Relaxed crystal structures

Zn2Al (Cmmm), relaxed in r2SCAN:
{"group": "Cmmm", "cell": {"a": 3.921, "b": 11.772, "c": 3.908}, "sites": [["Al", "4i", 0, 0.3355, 0], ["Zn", "2a", 0, 0, 0], ["Zn", "2c", 0.5, 0, 0.5], ["Zn", "4j", 0, 0.1658, 0.5]]}

LiZn2 (Cmmm), relaxed in r2SCAN:
{"group": "Cmmm", "cell": {"a": 4.183, "b": 9.505, "c": 4.214}, "sites": [["Li", "4i", 0, 0.3315, 0], ["Zn", "2a", 0, 0, 0], ["Zn", "2c", 0.5, 0, 0.5], ["Zn", "4j", 0, 0.1627, 0.5]]}

HgZn2 (Cmmm), relaxed in r2SCAN:
{"group": "Cmmm", "cell": {"a": 4.155, "b": 12.417, "c": 4.025}, "sites": [["Hg", "4i", 0, 0.338, 0], ["Zn", "2a", 0, 0, 0], ["Zn", "2c", 0.5, 0, 0.5], ["Zn", "4j", 0, 0.1505, 0.5]]}

Zn5Al (Cmmm), relaxed in r2SCAN:
{"group": "Cmmm", "cell": {"a": 3.885, "b": 11.715, "c": 3.891}, "sites": [["Zn", "4i", 0, 0.332, 0], ["Al", "2a", 0, 0, 0], ["Zn", "2c", 0.5, 0, 0.5], ["Zn", "4j", 0, 0.1678, 0.5]]}

Zn5Ga (Cmmm), relaxed in r2SCAN:
{"group": "Cmmm", "cell": {"a": 3.896, "b": 11.69, "c": 3.913}, "sites": [["Zn", "4i", 0, 0.3308, 0], ["Ga", "2a", 0, 0, 0], ["Zn", "2c", 0.5, 0, 0.5], ["Zn", "4j", 0, 0.1692, 0.5]]}

LiZn5 (Cmmm), relaxed in r2SCAN:
{"group": "Cmmm", "cell": {"a": 3.818, "b": 11.358, "c": 3.903}, "sites": [["Zn", "4i", 0, 0.3308, 0], ["Li", "2a", 0, 0, 0], ["Zn", "2c", 0.5, 0, 0.5], ["Zn", "4j", 0, 0.1647, 0.5]]}

AgZn5 (Cmmm), relaxed in r2SCAN:
{"group": "Cmmm", "cell": {"a": 3.85, "b": 11.844, "c": 3.862}, "sites": [["Zn", "4i", 0, 0.3303, 0], ["Ag", "2a", 0, 0, 0], ["Zn", "2c", 0.5, 0, 0.5], ["Zn", "4j", 0, 0.1713, 0.5]]}

HgCd2 (Cmmm), relaxed in r2SCAN:
{"group": "Cmmm", "cell": {"a": 5.651, "b": 8.643, "c": 5.644}, "sites": [["Hg", "4i", 0, 0.3323, 0], ["Cd", "2a", 0, 0, 0], ["Cd", "2c", 0.5, 0, 0.5], ["Cd", "4j", 0, 0.1664, 0.5]]}

CuZn5 (Cmmm), relaxed in r2SCAN:
{"group": "Cmmm", "cell": {"a": 3.787, "b": 11.406, "c": 3.754}, "sites": [["Zn", "4i", 0, 0.3362, 0], ["Cu", "2a", 0, 0, 0], ["Zn", "2c", 0.5, 0, 0.5], ["Zn", "4j", 0, 0.1644, 0.5]]}
